Relaxed structures from a DFT study of interstitial As in SiC (P63mc)

They can include metastable forms and reference structures, such as a clean host or a free molecule. Learned potentials proposed many of the starting structures, and made any amorphous part.

A periodic cell (AsC92Si92, charge +1), relaxed in r2SCAN:
185
Lattice="1.5389 7.9964 10.0772 10.7724 7.9964 0 -9.2335 10.6619 0" pbc="T T T"
Si 6.154 5.34 0.009
Si -4.614 7.999 0.005
Si -1.552 7.988 0.008
Si 1.543 7.98 0.01
Si -0.008 10.646 0.025
Si -3.086 10.663 0.012
Si 3.08 10.653 0.017
Si -1.543 13.33 0.015
Si 1.54 13.327 0.015
Si 4.617 13.33 0.005
Si 0 15.994 0.002
Si 3.081 15.999 0.008
C 1.618 2.693 1.63
C -0.035 5.343 1.81
C 3.124 5.355 1.81
C 9.183 10.695 1.778
C 1.536 18.657 1.808
C -4.623 7.998 1.888
C -1.554 7.991 1.891
C 1.542 7.982 1.898
C 4.63 8.001 1.881
C 7.703 8.005 1.885
C -6.168 10.67 1.887
C -3.089 10.664 1.894
C -0.007 10.654 1.902
C 3.078 10.656 1.896
C 6.155 10.669 1.875
C -4.624 13.329 1.893
C -1.538 13.332 1.896
C 1.537 13.331 1.895
C 4.61 13.332 1.888
C 7.685 13.33 1.875
C -3.068 16.001 1.89
C 0.009 16.007 1.889
C 3.072 16.013 1.894
Si 10.794 9.859 2.091
Si 1.553 4.449 2.157
Si -1.556 4.435 2.486
Si -3.091 7.104 2.516
Si -0.014 7.104 2.499
Si 3.096 7.11 2.499
Si 6.168 7.113 2.515
Si -4.626 9.773 2.517
Si -1.551 9.772 2.518
Si 1.536 9.766 2.518
Si 4.621 9.777 2.511
Si 7.696 9.78 2.495
Si -6.178 12.44 2.513
Si -3.08 12.443 2.521
Si -0.001 12.438 2.52
Si 3.074 12.439 2.516
Si 6.145 12.442 2.508
Si -4.599 15.104 2.506
Si -1.526 15.111 2.517
Si 1.543 15.111 2.519
Si 4.607 15.113 2.515
Si 0.013 17.789 2.512
Si 3.064 17.801 2.526
C 2.028 20.429 3.745
As 1.531 4.34 4.378
C -0.039 7.127 4.401
C 3.111 7.132 4.402
C -4.6 9.735 4.407
C -1.552 9.779 4.407
C 1.532 9.759 4.404
C 4.611 9.782 4.401
C 7.656 9.766 4.396
C -6.034 12.361 4.439
C -3.055 12.436 4.41
C 0.007 12.433 4.407
C 3.068 12.435 4.403
C 6.124 12.437 4.401
C 9.158 12.4 4.41
C -4.541 15.1 4.412
C -1.509 15.099 4.409
C 1.548 15.104 4.412
C 4.612 15.104 4.407
C 7.687 15.086 4.41
C -3.061 17.768 4.409
C 0.009 17.759 4.422
C 3.077 17.769 4.438
C 1.368 20.318 4.92
Si -1.571 8.019 5.03
Si 1.534 7.985 5.021
Si 4.648 8.022 5.027
Si -3.083 10.66 5.029
Si -0.006 10.656 5.019
Si 3.068 10.658 5.016
Si 6.134 10.665 5.022
Si -1.525 13.322 5.026
Si 1.538 13.326 5.023
Si 4.598 13.329 5.019
Si 7.639 13.317 5.036
Si -3.021 15.994 5.039
Si 0.012 15.977 5.04
Si 3.082 15.98 5.046
Si 6.155 15.974 5.034
Si -1.534 18.657 5.04
Si -0.24 5.43 5.125
Si -4.567 13.317 5.062
Si -5.922 16.097 5.125
Si 4.663 18.601 5.053
Si 9.083 10.662 5.162
Si 1.529 18.508 5.21
Si 3.152 20.93 5.184
C 1.533 7.984 6.897
C -3.089 10.659 6.913
C -0.012 10.657 6.898
C 3.077 10.658 6.896
C 6.161 10.66 6.905
C -4.605 13.329 6.943
C -1.543 13.327 6.907
C 1.534 13.329 6.905
C 4.615 13.333 6.899
C 7.684 13.325 6.927
C -3.065 15.995 6.929
C 0.001 15.983 6.929
C 3.075 15.982 6.937
C 6.152 15.993 6.919
C 9.221 15.99 6.917
C 4.616 18.643 6.946
C -4.602 18.656 6.909
C -1.537 18.658 6.931
C 10.737 13.33 6.966
C -6.123 16.001 6.967
C -0.048 21.335 7.017
C 3.101 21.288 7.028
C 1.528 18.587 7.056
Si -0.009 8.882 7.526
Si 3.082 8.871 7.508
Si -1.554 11.554 7.524
Si 1.529 11.55 7.506
Si 4.631 11.557 7.501
Si -0.012 14.209 7.537
Si 3.077 14.206 7.54
Si 6.154 14.223 7.54
Si -7.696 16.878 7.544
Si 7.665 11.564 7.603
Si -3.069 14.219 7.562
Si 9.204 14.227 7.589
Si 1.534 16.828 7.623
Si -4.587 16.895 7.587
Si -1.531 16.88 7.565
Si 4.615 16.867 7.569
Si 7.687 16.885 7.551
Si -0.013 19.532 7.607
Si 3.079 19.503 7.639
Si 6.154 19.543 7.565
Si -3.076 19.554 7.556
Si 1.526 22.198 7.586
Si 4.64 22.207 7.592
C 3.082 8.868 9.383
C -1.567 11.566 9.405
C 1.53 11.553 9.385
C 4.656 11.572 9.366
C -0.023 14.221 9.423
C 3.079 14.209 9.432
C 6.175 14.234 9.424
C 7.696 16.889 9.445
C 10.767 16.882 9.414
C 3.078 24.861 9.428
C -3.082 14.222 9.452
C 9.228 14.222 9.467
C -4.608 16.889 9.467
C -1.539 16.886 9.457
C 1.537 16.853 9.498
C 4.615 16.875 9.462
C -0.006 19.544 9.486
C 3.076 19.53 9.505
C 6.147 19.549 9.456
C -3.08 19.554 9.452
C -1.548 22.223 9.482
C 1.538 22.21 9.47
C 4.622 22.218 9.475
Si 3.121 10.669 9.893
Si 1.539 7.98 10.003
Si -0.036 10.682 9.982
Si 1.51 13.335 10.004
Si 4.65 13.342 10.004
Si -1.551 13.33 10.06
Si 6.163 15.999 10.07
Si 9.233 16.001 10.071
Si -4.62 18.666 10.071
Si 7.688 18.665 10.064
Si -3.082 21.331 10.076

A periodic cell (AsC92Si92, charge +3), relaxed in r2SCAN:
185
Lattice="1.5389 7.9964 10.0772 10.7724 7.9964 0 -9.2335 10.6619 0" pbc="T T T"
Si 6.154 5.329 0.007
Si -4.616 7.99 0.005
Si -1.555 7.982 0.009
Si 1.542 7.976 0.014
Si 4.62 7.991 0.001
Si 7.69 7.998 0.005
Si -0.009 10.639 0.024
Si 3.082 10.642 0.023
Si -3.079 10.656 0.001
Si -1.539 13.319 0.009
Si 1.537 13.316 0.019
Si 4.617 13.318 0.011
Si -0.005 15.99 0.011
Si 3.081 15.991 0.014
C 1.564 2.643 1.768
C -0.038 5.345 1.823
C 3.11 5.342 1.827
C 9.179 10.7 1.809
C -4.627 7.992 1.887
C -1.555 7.99 1.892
C 1.539 7.981 1.902
C 4.623 7.99 1.889
C 7.703 7.997 1.898
C -0.007 10.649 1.901
C 3.077 10.649 1.901
C -6.159 10.653 1.889
C -3.083 10.658 1.886
C 6.146 10.662 1.881
C -4.616 13.327 1.885
C -1.538 13.321 1.89
C 1.534 13.318 1.895
C 4.605 13.321 1.89
C 7.664 13.34 1.869
C -3.072 15.989 1.891
C 0.005 15.993 1.895
C 3.071 15.989 1.893
C 1.541 18.678 1.898
Si 1.54 4.447 2.178
Si 10.743 9.841 2.229
Si -1.582 4.478 2.475
Si -3.096 7.113 2.517
Si -0.015 7.114 2.506
Si 3.087 7.106 2.507
Si 6.162 7.105 2.518
Si -4.613 9.761 2.513
Si -1.548 9.769 2.521
Si 1.536 9.764 2.524
Si 4.616 9.767 2.515
Si 7.678 9.776 2.487
Si -6.139 12.421 2.482
Si -3.073 12.431 2.514
Si -0.002 12.427 2.523
Si 3.071 12.427 2.522
Si 6.138 12.437 2.511
Si -4.605 15.103 2.505
Si -1.533 15.096 2.517
Si 1.538 15.091 2.522
Si 4.613 15.094 2.517
Si 0.004 17.765 2.523
Si 3.084 17.756 2.517
C 1.376 20.938 4.11
As 1.466 4.369 4.393
C 3.1 7.124 4.413
C -0.036 7.156 4.411
C -4.595 9.741 4.407
C -1.548 9.786 4.411
C 1.539 9.761 4.413
C 4.624 9.77 4.407
C 7.706 9.773 4.39
C -6.046 12.344 4.396
C -3.06 12.427 4.407
C 0.001 12.423 4.411
C 3.066 12.422 4.412
C 6.122 12.43 4.407
C 9.101 12.541 4.398
C -4.562 15.101 4.413
C -1.525 15.08 4.41
C 1.543 15.078 4.416
C 4.63 15.068 4.411
C 7.673 15.126 4.411
C 0.005 17.725 4.428
C 3.133 17.671 4.416
C -3.054 17.772 4.414
C 1.906 19.991 4.789
Si -1.576 8.038 5.041
Si 1.535 7.999 5.041
Si 4.65 8.014 5.039
Si -3.077 10.656 5.038
Si -0.002 10.653 5.033
Si 3.074 10.652 5.031
Si 6.137 10.666 5.034
Si -4.55 13.322 5.047
Si -1.528 13.308 5.034
Si 1.533 13.303 5.035
Si 4.595 13.303 5.035
Si 7.588 13.383 5.047
Si -0.002 15.934 5.046
Si 3.102 15.903 5.048
Si -3.025 15.994 5.043
Si 6.148 15.982 5.042
Si 9.035 10.842 5.078
Si -5.925 16.104 5.148
Si 4.668 18.568 5.052
Si -1.519 18.652 5.051
Si -0.277 5.495 5.155
Si 1.575 18.284 5.197
Si 3.354 21.041 5.313
C 1.534 7.986 6.919
C 3.08 10.648 6.915
C -3.089 10.655 6.921
C -0.008 10.652 6.917
C 6.166 10.653 6.916
C -4.614 13.321 6.929
C -1.546 13.317 6.914
C 1.533 13.315 6.919
C 4.614 13.315 6.919
C 7.68 13.33 6.931
C -3.069 15.99 6.929
C -0.002 15.97 6.931
C 3.078 15.965 6.936
C 6.15 15.987 6.927
C 9.22 15.993 6.929
C 4.614 18.637 6.937
C -4.604 18.651 6.922
C -1.532 18.651 6.928
C 0.01 21.322 6.913
C 10.735 13.344 6.984
C -6.132 15.999 6.983
C 1.541 18.583 7.023
C 3.101 21.279 7.075
Si -0.008 8.881 7.547
Si 3.081 8.869 7.533
Si -1.551 11.545 7.538
Si 1.533 11.539 7.528
Si 4.621 11.541 7.533
Si -0.013 14.194 7.547
Si 7.679 11.558 7.572
Si -3.069 14.212 7.56
Si 3.075 14.19 7.553
Si 6.144 14.216 7.556
Si 9.194 14.236 7.606
Si 1.534 16.803 7.624
Si -7.698 16.893 7.573
Si -4.585 16.893 7.596
Si -1.532 16.869 7.567
Si 4.616 16.853 7.574
Si 7.684 16.881 7.563
Si -3.072 19.543 7.559
Si -0.006 19.524 7.571
Si 6.157 19.535 7.568
Si 1.525 22.218 7.589
Si 4.661 22.217 7.621
Si 3.088 19.473 7.653
C 3.08 8.857 9.419
C 1.533 11.544 9.418
C 4.633 11.547 9.418
C -1.565 11.557 9.424
C -3.091 14.215 9.447
C -0.025 14.213 9.431
C 3.075 14.202 9.443
C 6.168 14.219 9.438
C 10.768 16.876 9.443
C 9.225 14.219 9.479
C 1.535 16.85 9.492
C -4.611 16.878 9.471
C -1.541 16.877 9.455
C 4.613 16.867 9.464
C 7.692 16.88 9.456
C -3.077 19.543 9.452
C 0.003 19.542 9.456
C 3.077 19.519 9.506
C 6.144 19.541 9.456
C -1.533 22.209 9.455
C 1.537 22.207 9.465
C 4.62 22.209 9.484
C 3.076 24.868 9.461
Si 3.093 10.639 9.963
Si -0.031 10.675 10
Si 1.509 13.333 10.014
Si 4.64 13.333 10.02
Si 1.536 7.988 10.051
Si -1.559 13.328 10.058
Si -4.612 18.651 10.072
Si 7.684 18.656 10.068
Si -3.073 21.319 10.066

A periodic cell (AsC92Si92, charge +5), relaxed in r2SCAN:
185
Lattice="1.5389 7.9964 10.0772 10.7724 7.9964 0 -9.2335 10.6619 0" pbc="T T T"
Si -1.532 2.729 0.004
Si 1.543 2.7 0.008
Si -3.079 5.34 0.005
Si -0.005 5.343 0.005
Si -4.603 7.988 0.008
Si -1.538 7.992 0.009
Si 1.529 7.996 0.004
Si -6.122 10.643 0.011
Si -3.074 10.647 0.007
Si 0.002 10.649 0.006
As -9.214 10.672 0
Si 3.075 10.66 0.002
Si 4.623 13.325 0.003
Si 3.136 15.963 0.005
Si -1.55 16.874 1.263
C 1.552 2.673 1.89
C 0.003 5.326 1.894
C 3.09 5.338 1.885
C 7.697 7.938 1.864
C -4.62 7.991 1.893
C -1.543 7.99 1.896
C 1.528 7.994 1.892
C 4.58 8.017 1.884
C -3.077 10.65 1.892
C 6.152 10.649 1.885
C 9.237 10.648 1.887
C -6.141 10.664 1.89
C -0.002 10.651 1.893
C 3.066 10.668 1.889
C -4.602 13.33 1.884
C -1.538 13.286 1.884
C 1.525 13.332 1.884
C 4.614 13.321 1.891
C 7.694 13.321 1.893
C -3.034 16.018 1.868
C -0.048 16.024 1.864
C 3.069 15.998 1.886
C 1.58 18.679 1.928
Si 1.537 4.449 2.529
Si -1.541 4.455 2.528
Si -3.079 7.104 2.525
Si -0.01 7.106 2.525
Si 3.042 7.112 2.531
Si -4.605 9.761 2.53
Si -1.539 9.76 2.527
Si 1.533 9.768 2.525
Si 4.592 9.802 2.532
Si 7.69 9.834 2.54
Si 10.795 9.826 2.549
Si -6.149 12.437 2.531
Si -3.088 12.402 2.534
Si 0.012 12.404 2.534
Si 3.08 12.437 2.527
Si 6.157 12.445 2.527
Si -4.665 15.073 2.539
Si 1.59 15.069 2.544
Si 4.629 15.091 2.53
Si 6.001 7.191 2.647
Si -1.544 14.928 2.649
Si 3.138 17.759 2.552
Si 0.125 17.841 2.659
C 1.543 4.442 4.421
C -0.003 7.104 4.424
C 3.076 7.108 4.419
C -4.615 9.771 4.418
C -1.54 9.769 4.423
C 1.536 9.773 4.417
C 4.61 9.773 4.418
C 7.693 9.761 4.408
C -6.149 12.439 4.416
C -3.075 12.435 4.419
C -0.002 12.437 4.418
C 3.072 12.44 4.415
C 6.154 12.435 4.42
C 9.232 12.433 4.421
C -4.606 15.106 4.407
C 1.53 15.109 4.41
C 4.612 15.102 4.416
C 7.691 15.1 4.422
C 3.082 17.77 4.425
C 1.545 20.434 4.423
C -1.538 15.094 4.459
C -3.087 17.773 4.458
C 0.009 17.773 4.465
Si -0.001 5.329 5.028
Si -1.545 7.994 5.027
Si 1.533 8.001 5.028
Si -3.079 10.655 5.04
Si -0.002 10.658 5.036
Si 3.068 10.667 5.039
Si 6.142 10.663 5.038
Si 9.238 10.66 5.038
Si -4.611 13.317 5.046
Si 1.537 13.318 5.047
Si 4.61 13.325 5.037
Si 7.691 13.327 5.031
Si -6.155 15.994 5.036
Si 6.151 15.992 5.033
Si 4.63 18.659 5.048
Si 3.092 21.324 5.043
Si 4.587 8.013 5.068
Si -1.539 13.291 5.076
Si -3.09 15.983 5.073
Si 0.014 15.979 5.078
Si 3.085 15.992 5.051
Si -1.542 18.671 5.074
Si 1.571 18.671 5.08
C 1.544 7.999 6.932
C -3.079 10.667 6.927
C 0 10.671 6.925
C 3.077 10.666 6.928
C 6.153 10.654 6.922
C -4.614 13.329 6.928
C -1.538 13.325 6.944
C 1.537 13.331 6.928
C 4.61 13.324 6.923
C 7.691 13.322 6.947
C 10.774 13.321 6.945
C -6.144 15.986 6.921
C -3.076 15.99 6.938
C 0.001 15.991 6.94
C 3.074 15.991 6.93
C 6.147 15.994 6.923
C 9.23 15.994 6.948
C -4.617 18.657 6.941
C -1.539 18.654 6.939
C 1.543 18.656 6.944
C 4.618 18.658 6.931
C -0.001 21.311 6.922
C 3.084 21.317 6.926
Si 0.01 8.905 7.499
Si 3.087 8.897 7.531
Si 7.691 11.525 7.527
Si 4.616 11.552 7.549
Si 6.131 14.224 7.525
Si 9.23 14.213 7.484
Si -7.671 16.88 7.499
Si 7.67 16.897 7.524
Si 1.544 22.182 7.525
Si -1.542 11.551 7.559
Si 1.541 11.559 7.553
Si -3.078 14.21 7.57
Si 0.002 14.212 7.572
Si 3.073 14.217 7.558
Si -4.611 16.878 7.562
Si -1.536 16.875 7.573
Si 1.542 16.877 7.572
Si 4.608 16.884 7.556
Si -3.077 19.544 7.561
Si 0.003 19.535 7.566
Si 3.085 19.541 7.565
Si 6.152 19.549 7.557
Si 4.622 22.204 7.553
C 3.113 8.904 9.446
C 4.622 11.549 9.449
C 6.119 14.229 9.433
C 7.658 16.908 9.433
C 10.776 16.925 9.422
C -1.543 22.17 9.433
C 1.545 22.166 9.431
C 3.119 24.856 9.421
C -1.542 11.55 9.456
C 1.546 11.559 9.453
C -3.079 14.213 9.459
C -0.002 14.214 9.46
C 3.07 14.218 9.453
C 9.237 14.216 9.511
C -4.606 16.878 9.456
C -1.536 16.877 9.459
C 1.536 16.878 9.459
C 4.609 16.881 9.454
C -3.075 19.538 9.453
C 0 19.538 9.457
C 3.078 19.536 9.456
C 6.147 19.552 9.452
C 4.616 22.208 9.451
Si 7.543 13.239 9.938
Si 9.207 16.149 9.947
Si 1.662 23.887 9.948
Si 4.581 13.324 10.072
Si 6.126 16.004 10.069
Si 7.679 18.694 10.075
Si -3.097 21.296 10.075
Si -0.002 21.291 10.072
Si 3.102 21.291 10.076

A periodic cell (AsC92Si92, atomic moments summing to 0.5 μB), relaxed in r2SCAN:
185
Lattice="1.5389 7.9964 10.0772 10.7724 7.9964 0 -9.2335 10.6619 0" pbc="T T T"
Si 6.159 5.337 0.012
Si -4.609 7.996 0.008
Si -1.546 7.984 0.009
Si 1.547 7.976 0.011
Si -0.003 10.642 0.025
Si -6.157 10.67 0
Si -3.082 10.661 0.014
Si 3.083 10.651 0.016
Si -4.62 13.332 0.006
Si -1.54 13.326 0.016
Si 1.547 13.324 0.014
Si 4.625 13.327 0.009
Si 0.006 15.986 0
Si 3.087 15.997 0.01
C 1.619 2.682 1.616
C -0.028 5.335 1.813
C 3.125 5.351 1.811
C 9.197 10.677 1.777
C 1.526 18.625 1.773
C -4.619 7.995 1.89
C -1.55 7.988 1.892
C 1.546 7.98 1.899
C 4.635 7.999 1.881
C 7.705 8.001 1.883
C -6.172 10.669 1.892
C -3.09 10.66 1.897
C -0.004 10.65 1.904
C 3.084 10.653 1.897
C 6.164 10.664 1.876
C -4.628 13.325 1.899
C -1.538 13.325 1.899
C 1.542 13.326 1.896
C 4.619 13.328 1.892
C 7.696 13.322 1.878
C -3.065 15.999 1.893
C 0.009 15.995 1.885
C 3.074 16.01 1.895
Si 10.807 9.808 2.111
Si 1.555 4.428 2.169
Si -1.542 4.417 2.493
Si -3.086 7.098 2.518
Si -0.009 7.098 2.501
Si 3.101 7.107 2.501
Si 6.173 7.112 2.518
Si -4.632 9.773 2.521
Si -1.551 9.769 2.52
Si 1.541 9.764 2.518
Si 4.63 9.775 2.512
Si 7.71 9.777 2.499
Si -6.199 12.443 2.531
Si -3.084 12.44 2.524
Si 0.002 12.434 2.52
Si 3.08 12.436 2.516
Si 6.155 12.438 2.51
Si -4.599 15.101 2.51
Si -1.525 15.104 2.518
Si 1.545 15.107 2.518
Si 4.609 15.111 2.516
Si 0.016 17.778 2.504
Si 3.052 17.803 2.527
C 2.059 20.525 3.734
As 1.551 4.375 4.389
C -0.038 7.136 4.402
C 3.126 7.151 4.403
C -4.609 9.742 4.411
C -1.554 9.781 4.408
C 1.537 9.762 4.404
C 4.626 9.787 4.402
C 7.681 9.773 4.399
C -3.058 12.436 4.414
C 0.009 12.432 4.408
C 3.074 12.434 4.404
C 6.133 12.438 4.402
C 9.169 12.399 4.414
C -4.538 15.104 4.416
C -1.51 15.091 4.41
C 1.549 15.1 4.411
C 4.612 15.105 4.408
C 7.688 15.088 4.412
C 0.002 17.738 4.41
C -3.054 17.771 4.411
C 3.06 17.774 4.438
C -6.053 12.375 4.455
Si -1.569 8.02 5.029
Si 1.54 7.987 5.02
Si 4.659 8.029 5.027
Si -3.088 10.662 5.031
Si -0.004 10.655 5.018
Si 3.077 10.658 5.016
Si 6.157 10.665 5.021
Si -1.526 13.318 5.027
Si 1.541 13.325 5.023
Si 4.604 13.33 5.019
Si 7.651 13.314 5.037
Si -3.018 15.995 5.04
Si 0.012 15.974 5.036
Si 3.078 15.99 5.043
Si 6.154 15.978 5.034
Si -1.518 18.659 5.035
C 1.388 20.31 4.969
Si -0.23 5.433 5.122
Si -4.578 13.316 5.065
Si -5.912 16.117 5.131
Si 4.643 18.617 5.053
Si 9.139 10.651 5.176
Si 1.499 18.538 5.199
Si 3.102 20.973 5.183
C 1.538 7.98 6.896
C -3.087 10.658 6.915
C -0.008 10.654 6.897
C 3.083 10.656 6.895
C 6.169 10.659 6.906
C -4.597 13.33 6.947
C -1.538 13.324 6.909
C 1.539 13.326 6.904
C 4.621 13.332 6.899
C 7.689 13.323 6.929
C -3.057 15.995 6.932
C 0.006 15.98 6.929
C 3.079 15.98 6.936
C 6.155 15.991 6.92
C 9.224 15.988 6.916
C 4.618 18.641 6.947
C -4.593 18.657 6.91
C -1.528 18.657 6.93
C 10.743 13.327 6.965
C -6.108 16.004 6.973
C -0.045 21.336 7.037
C 3.125 21.294 7.047
C 1.533 18.58 7.062
Si -0.005 8.878 7.524
Si 3.089 8.867 7.508
Si 1.533 11.548 7.505
Si -1.55 11.551 7.526
Si 4.638 11.554 7.499
Si -0.006 14.207 7.537
Si 3.082 14.206 7.538
Si 6.159 14.221 7.541
Si -7.688 16.869 7.539
Si 7.672 11.561 7.608
Si -3.064 14.217 7.564
Si 9.211 14.222 7.588
Si 1.54 16.83 7.622
Si -4.579 16.896 7.592
Si -1.523 16.88 7.564
Si 4.617 16.868 7.567
Si 7.691 16.883 7.551
Si -0.002 19.532 7.606
Si 3.081 19.508 7.632
Si 6.155 19.543 7.564
Si -3.066 19.552 7.556
Si 1.542 22.19 7.587
Si 4.649 22.207 7.602
C 3.084 8.861 9.379
C -1.559 11.561 9.406
C 1.534 11.55 9.38
C 4.662 11.569 9.361
C -0.015 14.216 9.424
C 3.084 14.206 9.431
C 6.179 14.231 9.425
C 7.7 16.886 9.444
C 10.77 16.875 9.408
C 3.083 24.848 9.414
C -3.073 14.219 9.455
C 9.233 14.218 9.467
C 1.541 16.846 9.5
C -4.6 16.889 9.471
C -1.533 16.883 9.458
C 4.619 16.871 9.462
C -0.002 19.539 9.49
C 3.081 19.526 9.506
C 6.153 19.545 9.457
C -3.075 19.552 9.454
C -1.547 22.221 9.489
C 1.543 22.206 9.475
C 4.635 22.218 9.485
Si 3.125 10.664 9.891
Si 1.539 7.963 9.994
Si -0.025 10.673 9.988
Si 1.518 13.328 10.008
Si 4.653 13.337 10.008
Si -1.542 13.324 10.064
Si 6.167 15.996 10.07
Si 9.239 15.997 10.071
Si 7.695 18.662 10.065

A periodic cell (AsC92Si92, charge +2, atomic moments summing to 0.6 μB), relaxed in r2SCAN:
185
Lattice="1.5389 7.9964 10.0772 10.7724 7.9964 0 -9.2335 10.6619 0" pbc="T T T"
Si 6.157 5.338 0.005
Si -4.609 7.988 0.002
Si -1.548 7.983 0.005
Si 1.544 7.98 0.008
Si 7.695 8.002 -0.001
Si -0.004 10.644 0.017
Si 3.082 10.65 0.009
Si -3.081 10.656 0.005
Si -1.536 13.324 0.003
Si 1.54 13.318 0.004
C 1.631 2.662 1.692
C -0.029 5.336 1.818
C 3.13 5.353 1.808
C -4.616 7.987 1.885
C -1.548 7.986 1.888
C 1.542 7.981 1.897
C 4.629 7.999 1.88
C 7.702 8.001 1.89
C -6.152 10.653 1.882
C -3.078 10.657 1.888
C -0.002 10.653 1.894
C 3.077 10.655 1.889
C 6.155 10.666 1.876
C 9.234 10.665 1.862
C -4.591 13.332 1.877
C -1.525 13.329 1.884
C 1.541 13.327 1.884
C 4.61 13.328 1.881
C 7.688 13.323 1.878
C -3.063 15.998 1.886
C 0.012 15.999 1.88
C 3.077 16 1.887
C 1.551 18.669 1.854
Si 1.565 4.447 2.156
Si 10.853 9.832 2.24
Si -1.554 4.436 2.497
Si -3.084 7.1 2.515
Si -0.011 7.102 2.501
Si 3.096 7.112 2.498
Si 6.164 7.109 2.514
Si -4.61 9.76 2.513
Si -1.542 9.766 2.517
Si 1.536 9.766 2.517
Si 4.616 9.775 2.509
Si 7.685 9.773 2.507
Si -6.108 12.426 2.47
Si -3.055 12.434 2.511
Si 0.008 12.434 2.516
Si 3.075 12.435 2.512
Si 6.144 12.439 2.506
Si -4.591 15.107 2.499
Si -1.524 15.104 2.512
Si 1.543 15.103 2.514
Si 4.613 15.104 2.511
Si 0.007 17.777 2.508
Si 3.075 17.778 2.517
C 1.998 20.58 4.024
As 1.524 4.429 4.37
C -0.044 7.126 4.405
C 3.107 7.143 4.402
C -4.598 9.736 4.405
C -1.549 9.776 4.407
C 1.521 9.757 4.405
C 4.58 9.781 4.4
C 7.565 9.759 4.399
C -5.967 12.353 4.385
C -3.029 12.426 4.402
C 0.014 12.428 4.406
C 3.064 12.433 4.402
C 6.111 12.443 4.402
C 9.134 12.418 4.415
C -4.542 15.1 4.405
C -1.517 15.081 4.406
C 1.544 15.098 4.408
C 4.608 15.106 4.405
C 7.683 15.096 4.41
C -0.037 17.722 4.412
C -3.08 17.762 4.408
C 3.059 17.783 4.433
C 1.028 20.188 4.822
Si -1.573 8.022 5.035
Si 1.528 7.988 5.03
Si 4.637 8.027 5.029
Si -3.074 10.656 5.032
Si -0.007 10.654 5.026
Si 3.049 10.658 5.022
Si 6.075 10.674 5.027
Si -4.519 13.32 5.041
Si -1.512 13.309 5.031
Si 1.539 13.319 5.028
Si 4.587 13.331 5.023
Si 7.616 13.338 5.037
Si 0 15.948 5.039
Si -3.021 15.99 5.036
Si 3.077 15.976 5.042
Si 6.151 15.976 5.034
Si -1.566 18.648 5.041
Si 4.662 18.593 5.044
Si -0.27 5.441 5.144
Si -5.898 16.123 5.133
Si 8.94 10.711 5.151
Si 1.475 18.441 5.2
Si 3.358 21.054 5.157
C 1.532 7.983 6.908
C -3.081 10.657 6.918
C -0.008 10.652 6.91
C 3.072 10.654 6.905
C 6.148 10.662 6.912
C -4.602 13.32 6.923
C -1.538 13.317 6.914
C 1.534 13.322 6.913
C 4.612 13.331 6.905
C 7.678 13.328 6.926
C -3.065 15.988 6.926
C 0.001 15.977 6.928
C 3.077 15.981 6.93
C 6.153 15.991 6.918
C 9.223 15.989 6.923
C 4.622 18.639 6.931
C -4.606 18.653 6.913
C -1.538 18.654 6.927
C 10.735 13.33 6.973
C -6.124 15.997 6.968
C 1.535 18.591 7.035
C -0.052 21.332 6.993
C 3.082 21.254 6.964
Si -0.008 8.88 7.542
Si 3.08 8.87 7.52
Si -1.543 11.544 7.543
Si 1.529 11.543 7.524
Si 4.617 11.554 7.516
Si -0.009 14.202 7.544
Si 3.075 14.204 7.541
Si 6.148 14.224 7.543
Si 7.653 11.57 7.598
Si -3.064 14.211 7.56
Si 9.199 14.229 7.595
Si 1.538 16.821 7.616
Si -7.695 16.882 7.555
Si -4.583 16.89 7.589
Si -1.531 16.873 7.563
Si 4.618 16.862 7.565
Si 7.688 16.882 7.555
Si -3.078 19.55 7.555
Si -0.016 19.528 7.597
Si 3.086 19.483 7.617
Si 6.162 19.536 7.56
Si 1.519 22.197 7.559
Si 4.644 22.199 7.574
C 3.086 8.86 9.4
C -1.544 11.549 9.436
C 1.539 11.544 9.411
C 4.649 11.563 9.387
C -3.08 14.211 9.449
C -0.018 14.214 9.428
C 3.08 14.208 9.433
C 6.176 14.23 9.425
C 7.698 16.884 9.448
C 10.773 16.877 9.436
C -3.075 19.547 9.449
C 6.152 19.542 9.45
C 1.544 22.202 9.445
C 3.08 24.867 9.44
C 9.23 14.22 9.469
C -4.603 16.878 9.465
C -1.536 16.879 9.454
C 1.538 16.853 9.488
C 4.616 16.872 9.456
C -0.002 19.54 9.473
C 3.078 19.527 9.483
C -1.54 22.221 9.471
C 4.616 22.206 9.453
Si 3.119 10.651 9.93
Si 1.543 7.985 10.033
Si -0.008 10.664 10.034
Si 1.515 13.331 10.011
Si 4.65 13.341 10.005
Si -1.546 13.322 10.065
Si 6.164 15.996 10.069
Si -4.612 18.653 10.066
Si 7.693 18.659 10.067
Si -3.072 21.326 10.063
Si 6.157 21.317 10.074
Si 1.541 23.985 10.071
Si 4.621 23.987 10.075
